Relaxed structures: amorphous C72N16Si12 at 2.751 g/cm³

A learned potential made each cell by melting and quenching, and DFT then relaxed it at 0 K.

A cell of the glass, at a fixed density (C72N16Si12), relaxed in r2SCAN+rVV10:
100
Lattice="9.5123 0 0 0 9.5123 0 0 0 9.5123" pbc="T T T"
C 6.219 7.652 0.044
N 5.055 1.82 0.086
C 8.557 8.24 0.099
Si 6.55 2.682 0.246
C 4.897 6.949 0.225
C 0.45 7.944 0.383
C 3.406 8.99 0.373
C 4.09 2.681 0.623
C 7.483 7.402 0.591
Si 9.264 2.349 0.838
C 2.129 5.843 0.89
C 3.878 7.801 0.913
N 9.025 3.946 1.032
C 2.859 4.613 1.035
Si 1.716 9.353 0.995
N 7.749 1.614 1.127
N 1.011 1.396 1.5
N 6.298 3.718 1.613
N 7.678 6.429 1.625
Si 7.73 4.642 1.803
Si 1.04 6.99 1.912
C 4.139 2.969 2.09
C 3.575 4.357 2.152
C 3.164 7.487 2.152
C 7.32 1.092 2.266
N 2.098 8.329 2.399
C 6.029 1.475 2.647
C 5.565 2.928 2.587
N 3.317 2.013 2.864
Si 1.619 2.039 2.979
C 7.983 0.193 3.187
C 5.21 0.552 3.225
C 3.845 5.188 3.335
Si 8.088 6.535 3.316
C 3.737 6.84 3.366
N 0.218 6.939 3.409
N 1.057 3.566 3.491
N 7.983 4.851 3.53
C 5.678 8.762 3.494
C 3.995 1.135 3.703
C 7.081 8.795 3.734
C 4.961 7.554 3.848
C 5.622 3.527 3.961
C 4.965 4.667 4.198
N 1.265 1.083 4.371
Si 9.079 3.848 4.365
C 2.752 5.163 4.388
Si 9.086 0.73 4.603
C 2.762 6.686 4.628
C 0.542 7.615 4.568
C 1.844 4.048 4.656
C 7.626 7.813 4.686
N 8.335 2.344 4.853
C 5.454 6.879 4.917
C 3.684 1.064 5.016
C 1.754 7.606 5.133
Si 6.671 2.751 5.236
C 2.249 1.47 5.427
C 4.913 5.589 5.424
C 8.912 8.166 5.372
C 0.77 4.625 5.525
C 6.638 7.207 5.524
C 3.409 5.725 5.602
C 2.445 2.991 5.681
C 4.614 0.848 6.133
C 5.948 1.414 6.3
C 6.706 4.097 6.394
C 6.923 6.361 6.546
N 1.796 8.104 6.486
C 5.852 5.265 6.578
C 1.222 5.035 6.739
C 9.067 7.384 6.728
Si 2.215 0.22 6.88
C 2.923 3.621 6.866
C 2.757 5.189 6.883
C 8.204 6.253 7.07
C 3.919 0.519 7.261
C 0.788 7.543 7.335
C 6.777 1.302 7.432
C 7.324 3.945 7.682
C 0.276 4.444 7.721
C 8.52 4.95 7.664
C 0.456 3.042 8.031
C 7.513 2.478 8.073
C 2.847 3.015 8.129
C 5.485 5.216 8.056
C 7.072 0.081 8.228
C 1.596 2.275 8.158
C 3.147 5.879 8.195
N 1.277 0.878 8.283
C 8.903 2.124 8.253
C 9.373 0.811 8.355
N 6.334 4.446 8.666
C 4.472 6.043 8.709
C 1.101 7.253 8.71
C 6.056 8.793 8.731
C 8.385 9.293 8.681
Si 4.585 0.321 8.867
C 2.098 6.356 9.061
C 3.238 3.495 9.486

A cell of the glass, at a fixed density (C72N16Si12), relaxed in r2SCAN+rVV10:
100
Lattice="9.5123 0 0 0 9.5123 0 0 0 9.5123" pbc="T T T"
C 1.314 2.339 0.366
C 5.679 5.967 0.421
C 0.327 3.316 0.741
C 1.628 9.239 0.74
C 0.879 4.674 0.871
C 7.409 4.129 1.019
C 8.427 3.102 1.067
C 5.031 4.824 1.133
N 7.021 9.133 1.07
C 2.86 7.09 1.181
C 1.71 1.173 1.253
C 5.958 3.765 1.262
C 2.714 8.536 1.259
C 7.749 5.441 1.457
C 6.672 6.369 1.473
C 3.237 1.271 1.652
C 8.018 1.98 1.734
C 5.485 2.56 1.757
C 3.692 9.465 1.766
C 6.227 0.235 1.872
C 4.015 2.435 1.911
C 3.831 4.882 1.901
C 3.389 6.314 2.171
C 4.97 9.028 2.207
C 6.591 1.675 2.272
C 3.299 3.621 2.348
C 0.508 4.973 2.273
C 8.801 5.575 2.437
C 0.786 0.928 2.484
C 8.963 1.312 2.563
C 6.326 6.974 2.671
C 5.136 7.772 2.785
C 2.178 3.306 3.291
C 0.959 4.048 3.325
C 1.208 0.04 3.539
C 3.969 7.076 3.466
C 8.218 1.053 3.751
C 8.194 5.627 3.804
C 6.961 1.841 3.856
C 6.814 6.276 3.926
C 2.608 9.336 3.961
N 8.204 4.21 4.124
C 2.831 7.914 4.065
C 0.154 8.723 4.051
C 2.229 2.189 4.199
C 8.367 9.285 4.201
C 3.322 1.149 4.267
C 9.472 3.67 4.26
C 5.671 5.375 4.27
C 4.402 5.922 4.329
C 7.08 3.36 4.406
C 5.773 3.983 4.434
C 1.768 7.054 4.54
C 0.424 7.458 4.548
C 4.563 1.719 4.64
C 4.66 3.176 4.817
C 7.26 8.621 4.781
C 5.961 1.196 4.869
C 8.786 6.575 4.94
C 3.442 5.243 5.047
C 7.355 7.199 5.1
C 6.091 9.254 5.113
C 1.248 1.909 5.2
C 2.173 5.828 5.223
C 0.129 2.732 5.316
C 3.675 3.892 5.511
N 5.269 8.664 6.083
N 6.471 1.658 6.169
C 1.446 5.297 6.284
N 8.775 2.748 6.444
Si 7.277 3.652 6.351
C 2.936 3.397 6.586
Si 9.266 5.916 6.598
Si 1.498 0.83 6.744
Si 6.342 7.352 6.693
Si 7.989 1.309 7.07
C 2.101 4.373 7.093
N 7.807 5.187 7.121
N 9.365 0.354 7.229
N 2.435 8.877 7.178
Si 4.105 9.251 7.307
N 5.272 6.227 7.392
C 2.798 2.172 7.518
N 6.066 3.631 7.646
N 0.259 7.152 7.591
N 4.053 1.429 7.693
Si 5.623 2.036 7.663
N 7.344 8.055 8.016
Si 6.412 5.188 8.236
Si 8.986 8.491 8.211
Si 1.698 7.689 8.267
N 6.852 1.14 8.471
C 1.92 4.165 8.453
N 4.765 8.537 8.731
C 2.098 2.814 8.781
Si 4.488 6.818 8.837
Si 6.411 9.063 9.023
C 2.607 6.46 9.335
C 1.743 5.168 9.429
N 0.721 8.622 9.439

A cell of the glass, at a fixed density (C72N16Si12), relaxed in r2SCAN+rVV10:
100
Lattice="9.5123 0 0 0 9.5123 0 0 0 9.5123" pbc="T T T"
Si 3.496 4.731 0.032
Si 5.565 0.51 0.106
N 4.352 6.306 0.144
N 4.227 3.152 0.242
C 9.02 0.506 0.312
C 0.2 8.799 0.333
C 9.091 4.74 0.426
C 0.18 5.977 0.416
N 6.442 8.583 0.524
N 3.943 0.206 0.585
Si 5.946 3.381 0.656
N 6.281 1.746 1.044
C 8.768 2.615 1.045
Si 3.624 1.829 1.251
C 4.034 7.174 1.253
C 8.983 1.272 1.426
C 9.054 3.913 1.521
C 4.039 8.558 1.526
N 2.683 4.893 1.559
C 0.162 8.056 1.589
N 1.968 2.115 1.698
C 0.169 6.63 1.673
C 6.513 5.816 1.759
C 6.342 4.485 2.145
Si 5.922 8.375 2.163
Si 1.888 3.685 2.461
C 0.07 0.778 2.64
Si 3.314 6.121 2.611
C 1.579 1.095 2.673
C 6.525 6.816 2.721
C 9.488 8.8 2.736
Si 6.079 1.702 2.829
N 4.415 1.923 2.753
C 0.115 4.25 2.792
C 0.062 5.893 2.916
N 6.383 0.076 3.329
C 6.529 4.146 3.554
N 2.244 0.698 3.671
C 9.251 1.634 3.814
N 6.621 2.865 3.916
C 9.411 3.047 3.862
N 2.565 3.405 4
C 9.4 8.152 3.964
Si 3.399 1.915 4.075
C 6.459 6.553 4.095
C 9.498 6.726 4.064
N 2.929 6.125 4.174
C 6.655 5.225 4.538
C 5.811 9.088 4.527
C 5.956 7.649 4.891
C 9.091 0.871 5.022
Si 2.293 4.778 4.978
C 9.249 3.658 5.105
C 9.125 8.926 5.103
C 4.874 0.163 5.413
C 0.444 4.85 5.367
C 9.334 6.132 5.374
C 4.244 1.504 5.685
C 5.062 7.423 5.928
C 8.409 2.992 5.992
C 6.682 4.959 6.035
C 8.62 1.618 6.089
C 5.058 2.626 6.233
C 4.368 8.611 6.186
C 4.481 3.877 6.348
C 8.574 6.739 6.341
C 8.62 8.214 6.264
C 5.251 5.013 6.356
C 4.587 6.241 6.498
C 3.035 1.496 6.602
C 3.041 4.006 6.596
C 7.277 3.654 6.683
C 6.31 2.494 6.822
C 2.449 2.703 6.933
C 3.235 8.629 6.959
C 2.56 0.318 7.174
C 7.531 5.916 7.164
C 3.391 6.261 7.215
C 8.153 0.935 7.306
C 8.197 8.98 7.311
C 6.716 1.314 7.377
C 2.725 7.438 7.499
C 1.28 2.715 7.698
C 2.824 5.003 7.711
C 7.602 4.479 7.942
C 1.462 0.32 8.026
N 5.924 0.374 7.973
C 0.656 3.957 8.013
C 1.407 5.093 8.074
N 6.809 6.763 8.104
C 0.787 1.51 8.167
C 1.641 7.438 8.408
Si 6.925 8.405 8.391
C 8.903 1.39 8.622
C 8.832 3.998 8.689
C 1.002 6.249 8.797
C 1.071 8.656 8.764
N 6.463 4.438 8.885
C 8.58 2.662 9.212
Si 6.089 6.029 9.475
